Relaxed structures from a DFT study of an O vacancy holding one H in amorphous In-Ga-Zn oxide (In:Ga:Zn = 3:1:1)

They can include metastable forms and reference structures, such as a clean host or a free molecule. Learned potentials proposed many of the starting structures, and made any amorphous part.

A periodic cell (Ga14HIn42O97Zn14, charge +1), relaxed in r2SCAN:
168
Lattice="12.9138 0 0 0 12.9138 0 0 0 12.9138" pbc="T T T"
In 10.338 10.948 0.024
In 5.01 7.283 0.061
In 4.858 10.622 0.173
O 3.733 12.456 0.319
O 3.999 2.413 0.426
Ga 5.1 0.802 0.473
Ga 9.434 1.41 0.475
O 11.364 1.652 0.532
O 8.717 9.715 0.519
O 1.045 5.986 0.579
In 1.904 2.556 0.711
O 11.11 5.367 0.743
O 11.649 8.583 0.656
H 10.175 5.7 0.849
In 0.09 12.734 0.847
O 8.57 6.134 0.966
Zn 2.392 9.023 0.994
O 6.011 5.192 1.188
O 1.118 10.834 1.207
O 6.408 11.797 1.241
Ga 2.722 5.845 1.28
O 6.216 8.384 1.487
O 6.137 1.581 1.742
In 12.391 6.766 1.723
O 3.596 7.36 1.709
O 11.438 11.52 1.728
Ga 12.57 9.772 1.796
O 1.647 0.664 2.02
O 3.807 10.123 2
Ga 11.695 2.751 2.103
O 0.544 3.3 2.085
In 5.16 3.489 2.074
O 3.098 4.278 2.14
O 8.97 1.189 2.238
O 1.004 8.354 2.188
In 7.479 10.064 2.181
Ga 7.308 0.244 2.453
In 2.756 11.821 2.452
In 7.222 6.552 2.57
In 4.703 8.546 3.123
O 8.386 11.685 3.103
In 9.913 4.418 3.234
O 11.868 1.277 3.325
O 8.324 8.39 3.336
In 10.282 12.615 3.265
O 11.043 6.419 3.509
O 11.875 9.323 3.469
O 0.868 6.027 3.613
O 8.013 4.951 3.654
In 1.925 4.098 3.877
Ga 1.47 7.79 3.897
In 0.887 0.843 3.99
O 5.821 6.993 4.023
O 6.055 9.977 3.975
O 5.3 3.349 4.077
In 10.228 8.306 4.13
O 1.131 11.594 4.093
O 6.605 0.616 4.237
O 3.812 12.397 4.306
O 3.197 7.886 4.431
O 2.5 2.099 4.499
Zn 4.524 1.639 4.637
O 10.909 11.247 4.785
Ga 12.615 10.452 4.886
Zn 6.777 4.272 4.996
In 5.851 11.768 5.012
O 9.853 0.85 5.053
In 12.251 5.554 5.122
Zn 8.06 1.409 5.203
O 0.221 3.626 5.184
O 0.673 8.733 5.267
In 7.356 8.882 5.321
O 10.49 4.313 5.41
In 11.352 2.24 5.512
In 4.39 6.574 5.563
O 2.968 4.795 5.663
In 2.413 11.529 5.859
O 0.147 1.098 6.007
O 9.269 8.258 5.963
O 8.036 3.142 6.125
O 7.667 10.953 6.117
Zn 1.516 2.507 6.26
In 9.689 11.821 6.337
O 5.745 5.208 6.413
O 5.104 1.869 6.52
O 5.833 8.076 6.539
O 2.912 9.727 6.619
O 0.208 11.035 6.589
O 0.337 6.412 6.681
Ga 1.662 8.357 6.837
O 4.928 11.739 6.895
Ga 9.492 4.236 7.059
In 4.348 3.825 7.174
O 3.046 7.095 7.248
O 8.279 0.477 7.251
Zn 1.869 5.306 7.271
In 4.712 9.617 7.537
O 2.196 12.675 7.549
O 10.72 2.732 7.575
Zn 6.796 6.607 7.585
O 10.884 0.02 7.716
In 6.951 2.167 7.684
O 2.731 2.468 7.663
O 8.309 5.399 7.793
O 10.305 10.383 7.844
In 0.105 12.902 7.848
Zn 9.416 8.709 7.907
In 3.986 0.637 7.955
Zn 12.259 9.9 7.997
In 7.034 11.846 8.122
O 10.858 5.128 8.435
O 0.664 8.548 8.369
Ga 9.751 1.282 8.481
O 3.256 4.854 8.741
In 12.519 6.618 8.663
O 6.347 10.05 8.661
O 5.698 3.381 8.829
O 0.584 4.503 8.771
O 5.89 0.58 8.872
Ga 11.882 3.567 8.931
O 8.001 7.86 8.929
Ga 3.735 6.711 9.014
O 8.473 2.464 9.105
O 10.899 7.879 9.067
O 5.582 6.507 9.241
O 0.131 1.863 9.291
O 12.525 11.428 9.332
O 4.155 8.704 9.374
In 9.322 6.309 9.484
In 2.024 3.02 9.556
In 10.371 11.601 9.658
Zn 6.436 4.881 9.847
O 8.311 11.876 9.794
In 6.308 8.578 10.079
O 10.402 0.81 10.225
O 3.46 1.427 10.168
O 2.326 7.067 10.167
In 5.534 1.957 10.43
In 2.494 9.147 10.552
Zn 9.202 3.111 10.721
O 8.224 4.91 10.713
O 11.239 3.486 10.759
O 12.533 6.342 10.848
O 2.212 11.317 10.804
Ga 0.392 11.087 10.962
O 10.423 10.053 11.098
In 12.094 1.446 11.225
In 11.578 8.298 11.223
O 0.515 9.286 11.317
Zn 2.727 0.132 11.472
O 5.85 3.77 11.508
In 1.526 5.758 11.464
O 9.965 6.927 11.494
O 2.07 3.723 11.589
O 6.227 10.239 11.601
Zn 11.186 5.212 11.723
O 6.688 7.306 11.747
In 7.437 11.915 11.662
O 6.074 0.585 11.846
Zn 4.044 3.982 12.027
O 12.131 12.124 11.96
O 1.081 1.13 12.263
O 3.636 8.97 12.377
O 3.591 5.785 12.488
O 8.737 2.894 12.6
In 7.51 4.631 12.697
In 8.51 7.844 12.662
O 9.096 12.632 12.705

A periodic cell (Ga14HIn42O97Zn14, charge +1), relaxed in HSE06:
168
Lattice="12.9138 0 0 0 12.9138 0 0 0 12.9138" pbc="T T T"
In 4.987 7.351 0.05
In 10.303 10.947 0.017
In 4.879 10.657 0.2
O 3.743 12.467 0.302
O 3.972 2.431 0.449
Ga 5.077 0.833 0.465
Ga 9.422 1.389 0.461
O 11.343 1.641 0.515
O 1.071 5.986 0.58
O 8.757 9.649 0.551
In 1.885 2.54 0.69
O 11.12 5.367 0.736
O 11.677 8.546 0.657
H 10.19 5.69 0.843
In 0.093 12.699 0.839
O 8.547 6.114 0.958
Zn 2.388 9.053 1.032
O 6.039 5.117 1.207
O 1.105 10.811 1.24
Ga 2.743 5.858 1.295
O 6.412 11.76 1.289
O 6.214 8.374 1.5
In 12.41 6.75 1.711
O 3.577 7.402 1.699
O 11.422 11.505 1.701
O 6.1 1.554 1.764
Ga 12.543 9.75 1.811
O 1.633 0.63 2.016
O 3.818 10.146 2.021
Ga 11.697 2.732 2.084
O 0.547 3.279 2.057
In 5.151 3.473 2.103
O 8.95 1.155 2.214
O 3.115 4.31 2.178
O 0.983 8.342 2.217
In 7.499 10.039 2.182
Ga 7.295 0.21 2.455
In 2.739 11.809 2.486
In 7.205 6.522 2.566
In 4.711 8.54 3.128
O 8.408 11.659 3.094
O 11.867 1.261 3.299
In 9.914 4.397 3.253
In 10.277 12.617 3.259
O 8.307 8.361 3.361
O 11.065 6.394 3.506
O 11.831 9.336 3.491
O 0.884 6.015 3.625
O 8.039 4.971 3.68
In 1.937 4.094 3.885
Ga 1.474 7.778 3.911
In 0.87 0.85 3.976
O 5.739 6.903 3.952
O 6.066 9.957 3.993
O 5.317 3.325 4.089
In 10.219 8.246 4.112
O 1.13 11.606 4.106
O 6.612 0.58 4.243
O 3.8 12.372 4.328
O 3.199 7.901 4.439
O 2.492 2.085 4.483
Zn 4.525 1.638 4.66
O 10.952 11.321 4.795
Ga 12.613 10.458 4.887
O 9.852 0.874 5.035
Zn 6.777 4.281 5.005
In 5.834 11.751 5.001
In 12.264 5.518 5.107
Zn 8.052 1.399 5.223
O 0.224 3.602 5.153
O 0.684 8.738 5.269
In 7.401 8.935 5.342
O 10.499 4.297 5.42
In 11.35 2.232 5.527
In 4.385 6.568 5.548
O 2.969 4.789 5.668
In 2.397 11.532 5.863
O 0.142 1.097 5.999
O 9.297 8.285 5.952
O 8.025 3.142 6.144
O 7.694 10.975 6.11
Zn 1.532 2.483 6.248
In 9.705 11.829 6.333
O 5.728 5.218 6.419
O 5.098 1.881 6.543
O 5.859 8.089 6.496
O 2.925 9.755 6.641
O 0.225 11.032 6.59
O 0.301 6.372 6.676
Ga 1.679 8.385 6.837
O 4.97 11.741 6.9
Ga 9.491 4.231 7.065
O 8.272 0.489 7.247
In 4.345 3.84 7.191
O 3.05 7.114 7.24
Zn 1.867 5.324 7.267
In 4.734 9.61 7.521
O 2.2 12.711 7.519
O 10.723 2.736 7.581
Zn 6.793 6.613 7.582
O 10.886 0.033 7.694
In 6.951 2.175 7.701
O 2.73 2.489 7.672
O 8.326 5.418 7.782
O 10.312 10.392 7.841
In 0.102 12.901 7.834
Zn 9.436 8.705 7.909
In 3.986 0.651 7.952
Zn 12.271 9.903 7.995
In 7.022 11.859 8.095
O 0.642 8.514 8.339
Ga 9.752 1.28 8.478
O 10.844 5.118 8.47
In 12.491 6.604 8.644
O 6.365 10.053 8.637
O 3.248 4.88 8.735
O 5.699 3.387 8.832
O 0.575 4.496 8.773
O 5.881 0.587 8.879
Ga 11.88 3.562 8.945
O 8.007 7.868 8.938
Ga 3.738 6.732 9.009
O 8.481 2.462 9.104
O 10.893 7.865 9.074
O 5.582 6.525 9.235
O 0.131 1.862 9.303
O 12.521 11.441 9.316
O 4.164 8.735 9.366
In 9.308 6.312 9.488
In 2.01 3.033 9.555
In 10.37 11.593 9.645
O 8.312 11.883 9.753
Zn 6.414 4.896 9.868
In 6.316 8.609 10.07
O 10.416 0.783 10.205
O 3.449 1.437 10.163
O 2.388 7.095 10.22
In 5.505 1.969 10.422
In 2.526 9.171 10.577
Zn 9.198 3.136 10.715
O 8.207 4.927 10.734
O 11.236 3.473 10.766
O 12.555 6.348 10.837
O 2.195 11.317 10.789
Ga 0.378 11.079 10.94
O 10.457 10.068 11.1
In 12.087 1.429 11.221
In 11.584 8.295 11.219
O 0.517 9.283 11.276
Zn 2.72 0.126 11.462
O 5.837 3.762 11.503
In 1.542 5.78 11.469
O 9.972 6.932 11.488
O 2.078 3.749 11.577
O 6.221 10.296 11.597
In 7.416 11.965 11.59
Zn 11.209 5.218 11.714
O 6.664 7.377 11.749
O 6.07 0.623 11.85
O 12.146 12.124 11.954
Zn 4.046 4.004 12.059
O 1.07 1.128 12.263
O 3.646 9.023 12.397
O 3.62 5.808 12.515
O 8.718 2.866 12.586
In 7.504 4.585 12.713
In 8.506 7.807 12.66
O 9.067 12.617 12.672
